Relaxed crystal structures

Mg2Sn2Sb3N (C2), relaxed in r2SCAN:
{"group": "C2", "cell": {"a": 12.945, "b": 6.262, "c": 6.049, "beta": 115.46}, "sites": [["Mg", "4c", 0.0945, 0, 0.792], ["Sn", "4c", 0.1148, 0.387, 0.4078], ["Sb", "2a", 0, 0.6642, 0], ["Sb", "4c", 0.2429, 0.6838, 0.7714], ["N", "2b", 0, 0.1979, 0.5]]}
